Relaxed structures from a DFT study of these cases:
- the reaction NH2* + Hacac → acac* + NH3 (Hacac = acetylacetone (enol)) on amorphous Si3N4 with 4.3 NH2 and 4.3 NH per nm²
- the reaction Hacac → acac* + H* (by O-H scission, opening one of the surface's Si-N bonds; Hacac = acetylacetone (enol)) on amorphous Si3N4 with 4.3 NH2 and 4.3 NH per nm²
- acetylacetone (enol) adsorbed on amorphous Si3N4 with 4.3 NH2 and 4.3 NH per nm²

They can include metastable forms and reference structures, such as a clean host or a free molecule. Learned potentials proposed many of the starting structures, and made any amorphous part.

A slab (C5H36N46O2Si31), relaxed in r2SCAN+rVV10 with the first 39 atoms held:
120
Lattice="10.7284 0 0 0.5929 10.8538 0 0 0 30" pbc="T T F"
H 2.188 4.547 6
H 5.754 2.33 6.18
H 10.494 4.26 6.169
H 3.997 7.335 6.398
H 6.981 8.052 6.418
H 3.483 2.948 6.589
H 6.258 10.457 6.727
H 5.228 4.858 6.786
Si 1.007 4.578 6.898
H 1.956 8.568 7.009
H 10.335 1.802 7.178
N 3.734 6.919 7.282
Si 5.192 1.868 7.478
N 3.711 2.662 7.536
N 8.811 6.255 7.483
H 2.967 10.382 7.474
N 5.474 0.144 7.553
H 8.732 0.884 7.606
H 11.187 8.916 7.608
N 0.959 6.191 7.706
Si 7.428 7.49 7.714
N 8.138 0.096 7.828
Si 4.791 5.75 7.882
Si 2.231 7.385 7.867
N 10.335 8.554 8.019
N 1.193 3.546 8.276
Si 10.277 6.88 8.401
N 3.258 10.443 8.433
Si 10.619 2.415 8.501
N 6.178 6.616 8.522
Si 6.696 0.455 8.708
N 6.376 2.136 8.84
Si 2.89 3.427 8.774
Si 9.291 9.658 8.783
Si 8.696 4.95 8.914
N 7.897 8.588 8.904
N 9.094 3.269 8.985
N 3.942 4.813 9.137
N 2.371 7.853 9.543
Si 2.256 0.796 9.613
N 0.536 1.136 9.561
Si 3.485 9.261 9.632
Si 7.5 3.028 9.836
N 9.8 5.965 9.784
N 7.274 4.739 9.89
N 3.071 2.262 10
N 4.98 8.638 10.024
Si 6.643 8.912 10.041
Si 6.425 6.199 10.216
N 7.099 10.529 10.343
N 9.643 10.524 10.319
Si 3.921 5.095 10.823
N 3.415 10.561 10.807
Si 10.527 0.267 10.904
Si 1.96 7.066 11.109
N 7.042 7.585 11.091
N 5.011 6.283 11.242
N 2.296 5.341 11.286
Si 10.019 5.747 11.442
N 7.8 2.455 11.454
Si 8.419 10.34 11.51
Si 3.655 2.453 11.622
N 4.64 3.791 11.591
Si 4.712 7.937 11.631
N 0.954 9.67 11.608
N 10.509 4.115 11.809
N 11.1 7.048 11.77
N 4.737 1.269 12.244
N 3.036 7.985 12.154
N 10.505 1.353 12.279
Si 9.444 2.756 12.28
Si 4.374 10.706 12.251
Si 1.429 4.245 12.374
Si 10.616 8.575 12.428
N 8.936 8.861 12.376
Si 6.456 1.776 12.529
H 5.115 4.006 12.464
N 8.703 6.01 12.503
N 2.23 2.714 12.591
Si 7.895 7.501 12.562
N 5.278 9.282 12.6
Si 2.133 9.358 12.832
N 7.389 0.396 12.9
H 8.567 5.311 13.221
Si 1.301 1.404 13.271
N 2.941 10.813 13.314
H 5.53 9.108 13.564
H 7.779 10.658 13.695
N 6.214 2.921 13.785
N 9.054 3.195 13.927
N 0.848 8.815 13.878
N 1.317 4.86 14.006
N 7.017 7.502 14.039
H 0.946 5.803 14.057
H 7.046 3.369 14.15
H 9.85 3.682 14.329
H 8.848 2.397 14.521
H 5.524 2.702 14.489
H 2.199 4.845 14.504
H 6.863 6.619 14.502
H 0.947 8.145 14.626
H 7.109 8.258 14.705
N 1.002 1.78 14.918
H 0.845 2.758 15.121
H 0.344 1.198 15.419
H 4.075 10.682 15.444
O 6.987 10.123 15.676
H 7.59 0.229 15.898
H 4.697 9.137 16.051
O 7.984 1.105 16.239
C 4.672 10.21 16.238
C 6.055 10.769 16.227
H 7.72 3.701 16.512
C 5.709 1.194 16.814
C 6.966 1.745 16.779
H 4.165 10.422 17.181
H 4.896 1.743 17.267
C 7.307 3.086 17.317
H 6.439 3.58 17.746
H 8.087 2.992 18.076

A slab (C5H36N46O2Si31), relaxed in r2SCAN+rVV10 with the first 39 atoms held:
120
Lattice="10.7284 0 0 0.5929 10.8538 0 0 0 30" pbc="T T F"
H 2.188 4.547 6
H 5.754 2.33 6.18
H 10.494 4.26 6.169
H 3.997 7.335 6.398
H 6.981 8.052 6.418
H 3.483 2.948 6.589
H 6.258 10.457 6.727
H 5.228 4.858 6.786
Si 1.007 4.578 6.898
H 1.956 8.568 7.009
H 10.335 1.802 7.178
N 3.734 6.919 7.282
Si 5.192 1.868 7.478
N 3.711 2.662 7.536
N 8.811 6.255 7.483
H 2.967 10.382 7.474
N 5.474 0.144 7.553
H 8.732 0.884 7.606
H 11.187 8.916 7.608
N 0.959 6.191 7.706
Si 7.428 7.49 7.714
N 8.138 0.096 7.828
Si 4.791 5.75 7.882
Si 2.231 7.385 7.867
N 10.335 8.554 8.019
N 1.193 3.546 8.276
Si 10.277 6.88 8.401
N 3.258 10.443 8.433
Si 10.619 2.415 8.501
N 6.178 6.616 8.522
Si 6.696 0.455 8.708
N 6.376 2.136 8.84
Si 2.89 3.427 8.774
Si 9.291 9.658 8.783
Si 8.696 4.95 8.914
N 7.897 8.588 8.904
N 9.094 3.269 8.985
N 3.942 4.813 9.137
N 2.371 7.853 9.543
Si 2.258 0.796 9.613
N 0.537 1.136 9.562
Si 3.486 9.26 9.63
Si 7.496 3.031 9.834
N 9.805 5.958 9.788
N 7.271 4.74 9.884
N 3.075 2.262 9.998
N 4.98 8.632 10.015
Si 6.643 8.912 10.043
Si 6.428 6.201 10.217
N 7.099 10.53 10.344
N 9.643 10.518 10.316
Si 3.915 5.103 10.82
N 3.418 10.56 10.807
Si 10.522 0.265 10.898
Si 1.957 7.073 11.106
N 7.049 7.584 11.093
N 5.013 6.283 11.246
N 2.29 5.35 11.269
N 7.788 2.466 11.455
Si 10.029 5.742 11.452
Si 8.42 10.336 11.511
Si 3.65 2.451 11.621
N 4.631 3.795 11.594
Si 4.704 7.94 11.626
N 0.959 9.678 11.615
N 10.528 4.114 11.843
N 11.101 7.055 11.769
N 3.032 7.993 12.149
N 4.736 1.27 12.241
N 10.483 1.355 12.27
Si 9.431 2.772 12.275
Si 4.374 10.705 12.252
Si 1.467 4.267 12.398
Si 10.623 8.579 12.431
N 8.944 8.864 12.38
Si 6.45 1.774 12.535
H 5.084 4.047 12.464
N 8.697 6.001 12.497
N 2.225 2.698 12.585
Si 7.909 7.501 12.559
N 5.272 9.282 12.589
Si 2.138 9.365 12.841
N 7.389 0.397 12.892
Si 1.269 1.4 13.224
H 8.64 5.347 13.269
N 2.946 10.829 13.318
H 5.637 9.098 13.515
H 7.875 10.686 13.724
N 6.197 2.827 13.86
N 9 3.169 13.92
N 0.851 8.821 13.882
N 1.618 4.987 13.958
N 7.048 7.568 14.047
H 1.303 5.942 14.053
H 6.892 3.483 14.179
H 5.297 2.902 14.302
H 8.545 2.392 14.392
H 9.865 3.334 14.429
H 6.721 6.713 14.469
H 0.946 8.163 14.641
H 1.321 4.423 14.743
H 7.316 8.252 14.743
N 0.8 1.831 14.84
H 4.689 0.518 15.096
H 0.09 1.213 15.221
H 1.597 1.784 15.467
O 7.71 10.052 15.757
C 4.943 0.103 16.078
H 5.175 9.929 16.095
H 9.143 10.545 16.052
C 6.43 0.135 16.242
O 9.192 0.376 16.455
H 4.431 0.698 16.834
H 9.816 2.899 16.842
C 7.053 1.236 16.898
C 8.422 1.316 16.967
H 6.452 2.035 17.305
C 9.163 2.442 17.589
H 8.487 3.192 17.992
H 9.808 2.062 18.385

A slab (C5H36N46O2Si31), relaxed in r2SCAN+rVV10 with the first 39 atoms held:
120
Lattice="10.7284 0 0 0.5929 10.8538 0 0 0 30" pbc="T T F"
H 2.188 4.547 6
H 5.754 2.33 6.18
H 10.494 4.26 6.169
H 3.997 7.335 6.398
H 6.981 8.052 6.418
H 3.483 2.948 6.589
H 6.258 10.457 6.727
H 5.228 4.858 6.786
Si 1.007 4.578 6.898
H 1.956 8.568 7.009
H 10.335 1.802 7.178
N 3.734 6.919 7.282
Si 5.192 1.868 7.478
N 3.711 2.662 7.536
N 8.811 6.255 7.483
H 2.967 10.382 7.474
N 5.474 0.144 7.553
H 8.732 0.884 7.606
H 11.187 8.916 7.608
N 0.959 6.191 7.706
Si 7.428 7.49 7.714
N 8.138 0.096 7.828
Si 4.791 5.75 7.882
Si 2.231 7.385 7.867
N 10.335 8.554 8.019
N 1.193 3.546 8.276
Si 10.277 6.88 8.401
N 3.258 10.443 8.433
Si 10.619 2.415 8.501
N 6.178 6.616 8.522
Si 6.696 0.455 8.708
N 6.376 2.136 8.84
Si 2.89 3.427 8.774
Si 9.291 9.658 8.783
Si 8.696 4.95 8.914
N 7.897 8.588 8.904
N 9.094 3.269 8.985
N 3.942 4.813 9.137
N 2.371 7.853 9.543
Si 2.249 0.793 9.613
N 0.527 1.138 9.569
Si 3.476 9.261 9.638
Si 7.494 3.033 9.841
N 9.801 5.965 9.785
N 7.272 4.747 9.888
N 3.067 2.258 9.991
N 4.976 8.636 10.002
Si 6.628 8.922 10.013
Si 6.415 6.204 10.22
N 7.096 10.528 10.345
N 9.642 10.505 10.314
Si 3.921 5.09 10.826
N 3.391 10.56 10.811
Si 10.515 0.261 10.904
Si 1.989 7.073 11.112
N 6.983 7.627 11.128
N 5.008 6.279 11.245
N 2.3 5.347 11.276
Si 10.047 5.735 11.442
N 7.78 2.468 11.463
Si 8.42 10.295 11.499
Si 3.64 2.441 11.614
N 4.629 3.78 11.598
Si 4.764 7.952 11.64
N 0.947 9.673 11.624
N 10.532 4.106 11.822
N 0.399 7.039 11.769
N 3.067 8.018 12.144
N 4.72 1.249 12.214
N 10.451 1.345 12.285
Si 9.424 2.783 12.276
Si 4.329 10.706 12.276
Si 1.468 4.261 12.398
Si 10.635 8.551 12.425
N 8.958 8.832 12.366
Si 6.421 1.757 12.518
H 5.059 4.001 12.492
N 8.707 5.989 12.472
N 2.21 2.687 12.573
Si 7.915 7.476 12.564
N 5.215 9.284 12.703
Si 2.133 9.359 12.844
H 6.18 9.568 12.848
N 7.242 0.282 12.862
Si 1.249 1.404 13.233
H 8.615 5.312 13.223
N 2.905 10.834 13.322
H 7.661 0.113 13.763
N 6.196 2.839 13.815
N 9.011 3.215 13.912
N 0.856 8.787 13.886
N 1.593 4.969 13.961
H 6.933 3.445 14.14
H 1.232 5.904 14.083
N 7.116 7.424 14.08
H 6.636 6.557 14.284
H 9.862 3.466 14.406
H 6.541 8.196 14.384
H 8.577 2.477 14.458
H 5.47 2.648 14.489
H 0.979 8.091 14.607
H 1.367 4.378 14.749
N 0.792 1.861 14.839
H 10.746 1.34 15.233
H 1.571 1.818 15.487
H 9.786 9.602 15.466
H 4.123 9.085 15.573
H 6.542 1.07 15.893
O 7.501 0.715 15.962
O 5.009 0.895 15.955
C 5.528 10.531 16.239
H 3.389 10.57 16.19
C 4.194 9.857 16.346
C 7.951 10.29 16.284
C 9.222 9.539 16.403
C 6.705 9.745 16.45
H 9.04 8.491 16.631
H 6.619 8.698 16.701
H 9.845 9.987 17.182
H 4.097 9.364 17.315

A slab (C5H36N46O2Si31), relaxed in r2SCAN+rVV10 with the first 39 atoms held:
120
Lattice="10.7284 0 0 0.5929 10.8538 0 0 0 30" pbc="T T F"
H 2.188 4.547 6
H 5.754 2.33 6.18
H 10.494 4.26 6.169
H 3.997 7.335 6.398
H 6.981 8.052 6.418
H 3.483 2.948 6.589
H 6.258 10.457 6.727
H 5.228 4.858 6.786
Si 1.007 4.578 6.898
H 1.956 8.568 7.009
H 10.335 1.802 7.178
N 3.734 6.919 7.282
Si 5.192 1.868 7.478
N 3.711 2.662 7.536
N 8.811 6.255 7.483
H 2.967 10.382 7.474
N 5.474 0.144 7.553
H 8.732 0.884 7.606
H 11.187 8.916 7.608
N 0.959 6.191 7.706
Si 7.428 7.49 7.714
N 8.138 0.096 7.828
Si 4.791 5.75 7.882
Si 2.231 7.385 7.867
N 10.335 8.554 8.019
N 1.193 3.546 8.276
Si 10.277 6.88 8.401
N 3.258 10.443 8.433
Si 10.619 2.415 8.501
N 6.178 6.616 8.522
Si 6.696 0.455 8.708
N 6.376 2.136 8.84
Si 2.89 3.427 8.774
Si 9.291 9.658 8.783
Si 8.696 4.95 8.914
N 7.897 8.588 8.904
N 9.094 3.269 8.985
N 3.942 4.813 9.137
N 2.371 7.853 9.543
Si 2.263 0.796 9.616
N 0.541 1.142 9.565
Si 3.483 9.261 9.63
Si 7.495 3.029 9.84
N 9.802 5.96 9.788
N 7.274 4.742 9.893
N 3.083 2.261 9.996
N 4.977 8.624 9.997
Si 6.635 8.919 10.035
Si 6.422 6.2 10.216
N 7.1 10.531 10.343
N 9.644 10.527 10.311
Si 3.915 5.097 10.821
N 3.424 10.56 10.808
Si 10.523 0.271 10.898
Si 1.963 7.07 11.098
N 7.026 7.595 11.103
N 5.011 6.281 11.249
N 2.291 5.346 11.266
N 7.782 2.461 11.461
Si 10.043 5.744 11.45
Si 8.426 10.338 11.505
Si 3.651 2.444 11.622
N 4.63 3.793 11.608
Si 4.701 7.943 11.615
N 0.966 9.687 11.609
N 10.529 4.112 11.832
N 11.111 7.057 11.754
N 3.033 7.996 12.133
N 4.736 1.264 12.238
N 10.47 1.355 12.275
Si 9.427 2.777 12.278
Si 4.372 10.704 12.264
Si 1.468 4.26 12.394
Si 10.642 8.577 12.423
N 8.967 8.863 12.359
Si 6.441 1.767 12.547
H 5.036 4.065 12.495
N 8.731 6.029 12.514
Si 7.926 7.514 12.534
N 2.218 2.687 12.572
N 5.243 9.274 12.601
Si 2.141 9.363 12.839
N 7.377 0.381 12.892
Si 1.263 1.397 13.222
H 8.588 5.323 13.228
N 2.939 10.83 13.321
H 5.853 9.156 13.402
H 7.874 10.678 13.729
N 6.208 2.787 13.903
N 8.992 3.226 13.905
N 1.633 4.965 13.95
N 0.859 8.809 13.876
N 7.043 7.677 14.02
H 6.839 3.547 14.097
H 1.427 5.945 14.079
H 6.28 7.038 14.203
H 5.285 2.933 14.279
H 8.487 2.508 14.415
H 9.843 3.412 14.428
H 1.03 8.117 14.593
H 1.352 4.416 14.75
N 0.781 1.84 14.829
H 7.615 7.747 14.851
H 10.752 1.27 15.187
H 3.661 5.741 15.21
O 4.471 5.159 15.397
H 1.549 1.784 15.488
O 2.913 7.147 15.513
H 7.177 5.07 15.734
H 3.631 9.792 15.696
C 5.251 5.829 16.224
C 3.746 7.745 16.225
C 6.501 5.111 16.594
C 3.494 9.177 16.593
C 4.944 7.092 16.66
H 6.274 4.078 16.865
H 2.452 9.299 16.892
H 5.637 7.605 17.312
H 7.014 5.607 17.415
H 4.159 9.534 17.378

A slab (C5H36N46O2Si31), relaxed in r2SCAN+rVV10 with the first 39 atoms held:
120
Lattice="10.7284 0 0 0.5929 10.8538 0 0 0 30" pbc="T T F"
H 2.188 4.547 6
H 5.754 2.33 6.18
H 10.494 4.26 6.169
H 3.997 7.335 6.398
H 6.981 8.052 6.418
H 3.483 2.948 6.589
H 6.258 10.457 6.727
H 5.228 4.858 6.786
Si 1.007 4.578 6.898
H 1.956 8.568 7.009
H 10.335 1.802 7.178
N 3.734 6.919 7.282
Si 5.192 1.868 7.478
N 3.711 2.662 7.536
N 8.811 6.255 7.483
H 2.967 10.382 7.474
N 5.474 0.144 7.553
H 8.732 0.884 7.606
H 11.187 8.916 7.608
N 0.959 6.191 7.706
Si 7.428 7.49 7.714
N 8.138 0.096 7.828
Si 4.791 5.75 7.882
Si 2.231 7.385 7.867
N 10.335 8.554 8.019
N 1.193 3.546 8.276
Si 10.277 6.88 8.401
N 3.258 10.443 8.433
Si 10.619 2.415 8.501
N 6.178 6.616 8.522
Si 6.696 0.455 8.708
N 6.376 2.136 8.84
Si 2.89 3.427 8.774
Si 9.291 9.658 8.783
Si 8.696 4.95 8.914
N 7.897 8.588 8.904
N 9.094 3.269 8.985
N 3.942 4.813 9.137
N 2.371 7.853 9.543
Si 2.256 0.797 9.611
N 0.536 1.146 9.569
Si 3.471 9.262 9.64
Si 7.492 3.032 9.843
N 9.797 5.968 9.788
N 7.275 4.749 9.899
N 3.081 2.261 9.992
N 4.974 8.642 9.994
Si 6.623 8.93 10.009
Si 6.405 6.202 10.219
N 7.1 10.533 10.34
N 9.647 10.527 10.3
Si 3.914 5.082 10.822
N 3.396 10.565 10.81
Si 10.521 0.266 10.899
Si 1.999 7.073 11.109
N 6.94 7.638 11.147
N 4.994 6.273 11.229
N 2.299 5.341 11.276
Si 10.059 5.749 11.449
N 7.769 2.462 11.466
Si 8.433 10.3 11.487
Si 3.639 2.435 11.621
N 4.629 3.78 11.62
Si 4.774 7.947 11.631
N 0.959 9.68 11.609
N 10.528 4.107 11.812
N 0.413 7.047 11.751
N 3.074 8.021 12.136
N 4.716 1.242 12.225
N 10.444 1.348 12.281
Si 9.419 2.786 12.272
N 8.971 8.826 12.305
Si 4.323 10.698 12.277
Si 1.462 4.254 12.392
Si 10.644 8.556 12.412
Si 6.42 1.741 12.528
H 4.987 4.071 12.522
N 8.76 6.045 12.522
N 2.203 2.675 12.566
Si 7.905 7.497 12.555
N 5.217 9.282 12.701
Si 2.128 9.351 12.847
H 6.182 9.572 12.835
N 7.262 0.279 12.858
H 8.523 5.282 13.149
Si 1.241 1.395 13.228
N 2.906 10.827 13.33
H 7.583 0.002 13.772
N 6.234 2.736 13.911
N 8.985 3.266 13.884
N 0.844 8.792 13.874
H 6.78 3.578 14.006
N 1.607 4.944 13.953
N 7.003 7.439 14.008
H 1.412 5.922 14.102
H 6.222 8.045 14.211
H 5.316 2.839 14.316
H 8.425 2.617 14.423
H 9.826 3.466 14.417
H 1.013 8.103 14.596
H 1.343 4.381 14.749
N 0.763 1.85 14.83
H 7.514 7.214 14.848
H 10.72 1.302 15.193
H 3.574 5.698 15.239
O 4.398 5.147 15.427
H 1.527 1.787 15.493
O 2.775 7.108 15.571
H 7.062 5.024 15.654
H 3.597 9.793 15.689
C 5.191 5.869 16.192
C 3.63 7.744 16.221
C 6.462 5.188 16.553
C 4.868 7.137 16.605
C 3.369 9.18 16.57
H 2.31 9.322 16.785
H 6.249 4.205 16.977
H 5.575 7.685 17.212
H 7.04 5.775 17.264
H 3.981 9.526 17.403

A slab (H28N46Si31), relaxed in r2SCAN+rVV10 with the first 39 atoms held:
105
Lattice="10.7284 0 0 0.5929 10.8538 0 0 0 30" pbc="T T F"
H 2.188 4.547 6
H 5.754 2.33 6.18
H 10.494 4.26 6.169
H 3.997 7.335 6.398
H 6.981 8.052 6.418
H 3.483 2.948 6.589
H 6.258 10.457 6.727
H 5.228 4.858 6.786
Si 1.007 4.578 6.898
H 1.956 8.568 7.009
H 10.335 1.802 7.178
N 3.734 6.919 7.282
Si 5.192 1.868 7.478
N 3.711 2.662 7.536
N 8.811 6.255 7.483
H 2.967 10.382 7.474
N 5.474 0.144 7.553
H 8.732 0.884 7.606
H 11.187 8.916 7.608
N 0.959 6.191 7.706
Si 7.428 7.49 7.714
N 8.138 0.096 7.828
Si 4.791 5.75 7.882
Si 2.231 7.385 7.867
N 10.335 8.554 8.019
N 1.193 3.546 8.276
Si 10.277 6.88 8.401
N 3.258 10.443 8.433
Si 10.619 2.415 8.501
N 6.178 6.616 8.522
Si 6.696 0.455 8.708
N 6.376 2.136 8.84
Si 2.89 3.427 8.774
Si 9.291 9.658 8.783
Si 8.696 4.95 8.914
N 7.897 8.588 8.904
N 9.094 3.269 8.985
N 3.942 4.813 9.137
N 2.371 7.853 9.543
Si 2.262 0.795 9.616
N 0.541 1.138 9.561
Si 3.485 9.262 9.629
Si 7.499 3.027 9.84
N 9.796 5.968 9.783
N 7.277 4.74 9.898
N 3.079 2.261 9.997
N 4.979 8.625 9.997
Si 6.638 8.918 10.039
Si 6.423 6.199 10.214
N 7.103 10.53 10.344
N 9.649 10.524 10.317
Si 3.923 5.091 10.825
N 3.428 10.559 10.808
Si 10.532 0.269 10.904
Si 1.964 7.063 11.103
N 7.033 7.589 11.097
N 5.012 6.282 11.248
N 2.299 5.338 11.285
Si 10.029 5.746 11.44
N 7.795 2.451 11.458
Si 8.427 10.339 11.509
Si 3.657 2.449 11.622
N 4.644 3.788 11.594
Si 4.701 7.944 11.612
N 0.963 9.673 11.606
N 10.51 4.111 11.788
N 11.108 7.046 11.76
N 3.035 7.985 12.144
N 4.74 1.268 12.246
N 10.506 1.354 12.278
Si 9.448 2.755 12.273
Si 4.375 10.704 12.267
Si 1.428 4.238 12.368
Si 10.635 8.571 12.42
N 8.958 8.86 12.371
Si 6.455 1.77 12.544
H 5.112 4.004 12.471
N 8.739 6.034 12.526
Si 7.915 7.512 12.541
N 2.225 2.709 12.578
N 5.263 9.276 12.584
Si 2.141 9.359 12.834
N 7.39 0.385 12.901
H 8.495 5.293 13.171
Si 1.307 1.4 13.276
N 2.94 10.813 13.317
H 5.761 9.122 13.454
H 7.859 10.665 13.722
N 6.212 2.889 13.82
N 9.062 3.211 13.911
N 0.858 8.802 13.874
N 1.296 4.841 13.999
N 7.021 7.631 14.03
H 0.962 5.796 14.065
H 7.022 3.353 14.209
H 6.343 6.899 14.209
H 9.837 3.737 14.305
H 8.871 2.425 14.522
H 5.481 2.697 14.488
H 2.145 4.757 14.544
H 0.971 8.125 14.613
H 7.615 7.714 14.846
N 1.022 1.752 14.922
H 0.705 2.669 15.192
H 0.648 1.025 15.512

A slab (H28N46Si31), relaxed in r2SCAN+rVV10 with the first 39 atoms held:
105
Lattice="10.7284 0 0 0.5929 10.8538 0 0 0 30" pbc="T T F"
H 2.188 4.547 6
H 5.754 2.33 6.18
H 10.494 4.261 6.169
H 3.997 7.335 6.398
H 6.981 8.052 6.417
H 3.483 2.948 6.589
H 6.258 10.457 6.727
H 5.228 4.859 6.786
Si 1.007 4.577 6.898
H 1.956 8.568 7.009
H 10.335 1.802 7.178
N 3.734 6.919 7.282
Si 5.192 1.868 7.478
N 3.711 2.662 7.536
N 8.811 6.255 7.483
H 2.967 10.382 7.474
N 5.474 0.144 7.553
H 8.732 0.884 7.606
H 11.187 8.916 7.608
N 0.959 6.191 7.706
Si 7.428 7.49 7.714
N 8.138 0.096 7.828
Si 4.791 5.75 7.882
Si 2.231 7.385 7.867
N 10.335 8.554 8.019
N 1.193 3.546 8.275
Si 10.277 6.88 8.401
N 3.258 10.443 8.433
Si 10.619 2.415 8.501
N 6.178 6.616 8.522
Si 6.697 0.455 8.707
N 6.376 2.136 8.839
Si 2.889 3.427 8.774
Si 9.291 9.658 8.783
Si 8.696 4.95 8.914
N 7.897 8.588 8.904
N 9.094 3.269 8.985
N 3.942 4.813 9.137
N 2.371 7.853 9.543
Si 2.254 0.796 9.612
N 0.534 1.143 9.567
Si 3.473 9.262 9.639
Si 7.492 3.033 9.843
N 9.797 5.969 9.789
N 7.276 4.75 9.899
N 3.076 2.261 9.994
N 4.974 8.64 9.992
Si 6.623 8.929 10.009
Si 6.405 6.203 10.219
N 7.101 10.532 10.34
N 9.648 10.519 10.303
Si 3.915 5.084 10.822
N 3.396 10.564 10.811
Si 10.522 0.265 10.9
Si 1.999 7.075 11.111
N 6.942 7.638 11.145
N 4.995 6.275 11.228
N 2.299 5.344 11.275
N 7.77 2.462 11.465
Si 10.056 5.75 11.451
Si 8.431 10.297 11.488
Si 3.64 2.437 11.62
N 4.632 3.779 11.61
Si 4.777 7.948 11.632
N 0.957 9.678 11.617
N 10.53 4.11 11.816
N 0.412 7.047 11.757
N 3.075 8.022 12.14
N 4.718 1.245 12.225
N 10.449 1.351 12.277
Si 9.422 2.785 12.27
N 8.964 8.822 12.315
Si 4.325 10.7 12.278
Si 1.464 4.259 12.395
Si 10.638 8.556 12.412
Si 6.424 1.742 12.527
H 5.022 4.056 12.503
N 8.757 6.041 12.526
N 2.208 2.683 12.575
Si 7.895 7.49 12.563
N 5.222 9.285 12.694
H 6.186 9.575 12.834
N 7.268 0.282 12.858
Si 2.133 9.356 12.85
H 8.512 5.27 13.141
Si 1.243 1.399 13.23
N 2.906 10.833 13.328
H 8.162 10.846 13.774
N 6.22 2.736 13.905
N 8.984 3.258 13.882
N 0.843 8.796 13.876
N 1.605 4.966 13.956
N 6.977 7.414 14.001
H 6.782 3.553 14.084
H 1.308 5.924 14.071
H 6.223 8.039 14.237
H 8.439 2.597 14.421
H 5.317 2.763 14.35
H 9.821 3.474 14.416
H 0.94 8.132 14.63
H 1.345 4.395 14.747
N 0.756 1.849 14.83
H 7.406 7.007 14.817
H 10.686 1.328 15.171
H 1.505 1.739 15.504

A slab (C5H36N46O2Si31), relaxed in r2SCAN+rVV10 with the first 39 atoms held:
120
Lattice="10.7284 0 0 0.5929 10.8538 0 0 0 30" pbc="T T F"
H 2.188 4.547 6
H 5.754 2.33 6.18
H 10.494 4.26 6.169
H 3.997 7.335 6.398
H 6.981 8.052 6.418
H 3.483 2.948 6.589
H 6.258 10.457 6.727
H 5.228 4.858 6.786
Si 1.007 4.578 6.898
H 1.956 8.568 7.009
H 10.335 1.802 7.178
N 3.734 6.919 7.282
Si 5.192 1.868 7.478
N 3.711 2.662 7.536
N 8.811 6.255 7.483
H 2.967 10.382 7.474
N 5.474 0.144 7.553
H 8.732 0.884 7.606
H 11.187 8.916 7.608
N 0.959 6.191 7.706
Si 7.428 7.49 7.714
N 8.138 0.096 7.828
Si 4.791 5.75 7.882
Si 2.231 7.385 7.867
N 10.335 8.554 8.019
N 1.193 3.546 8.275
Si 10.277 6.88 8.401
N 3.258 10.443 8.433
Si 10.619 2.415 8.501
N 6.178 6.616 8.522
Si 6.696 0.455 8.708
N 6.376 2.136 8.839
Si 2.89 3.427 8.774
Si 9.291 9.658 8.783
Si 8.696 4.95 8.914
N 7.897 8.588 8.904
N 9.094 3.269 8.985
N 3.942 4.813 9.137
N 2.371 7.853 9.543
Si 2.212 0.798 9.607
N 0.501 1.111 9.602
Si 3.451 9.269 9.64
Si 7.497 3.036 9.835
N 9.801 5.981 9.792
N 7.271 4.75 9.887
N 3.054 2.259 9.992
N 4.968 8.689 9.97
Si 6.618 8.94 9.989
Si 6.387 6.194 10.203
N 7.144 10.533 10.325
N 9.746 10.377 10.37
Si 3.89 5.11 10.813
N 3.288 10.552 10.824
Si 10.569 0.187 11.055
Si 1.983 7.122 11.133
N 6.892 7.64 11.116
N 4.973 6.294 11.195
N 2.281 5.388 11.276
N 7.799 2.477 11.449
Si 10.043 5.767 11.453
Si 8.434 10.259 11.494
Si 3.648 2.471 11.603
N 4.636 3.813 11.587
Si 4.795 7.966 11.603
N 10.533 4.14 11.817
N 0.395 7.08 11.81
N 4.745 1.265 12.139
N 3.091 8.057 12.096
N 0.857 9.673 12.218
Si 4.331 10.741 12.239
N 10.504 1.404 12.287
Si 9.446 2.802 12.255
N 8.846 8.781 12.328
Si 1.464 4.306 12.402
Si 6.446 1.744 12.487
H 5.022 4.086 12.483
N 8.696 6.017 12.484
Si 7.797 7.445 12.55
N 2.246 2.759 12.591
Si 10.475 8.451 12.614
N 5.223 9.322 12.65
N 7.267 0.281 12.838
H 6.174 9.606 12.876
H 8.455 5.222 13.07
Si 2.332 9.326 13.089
Si 1.294 1.462 13.25
N 2.386 0.089 13.322
H 7.81 0.187 13.689
N 6.223 2.725 13.873
N 8.994 3.248 13.878
N 6.814 7.286 13.939
N 1.532 5.034 13.968
H 6.8 3.523 14.084
H 0.986 5.879 14.075
O 10.46 7.912 14.233
H 6.114 7.96 14.21
H 5.314 2.756 14.305
H 8.487 2.53 14.386
H 9.852 3.402 14.405
N 2.35 8.62 14.637
H 1.327 4.389 14.722
H 7.193 6.805 14.739
H 2.3 7.615 14.711
N 0.785 1.906 14.841
O 9.97 10.724 14.894
H 10.711 1.351 15.134
H 9.407 5.724 15.08
C 9.799 7.809 15.359
H 1.89 9.082 15.407
H 1.522 1.804 15.529
C 9.318 10.231 15.825
C 9.731 6.404 15.872
H 7.094 0.696 16.145
C 9.253 8.826 16.095
H 10.736 6.084 16.167
C 7.937 0.303 16.723
H 9.077 6.317 16.737
H 8.558 1.156 17.001
H 8.723 8.523 16.988
H 8.143 10.672 17.618
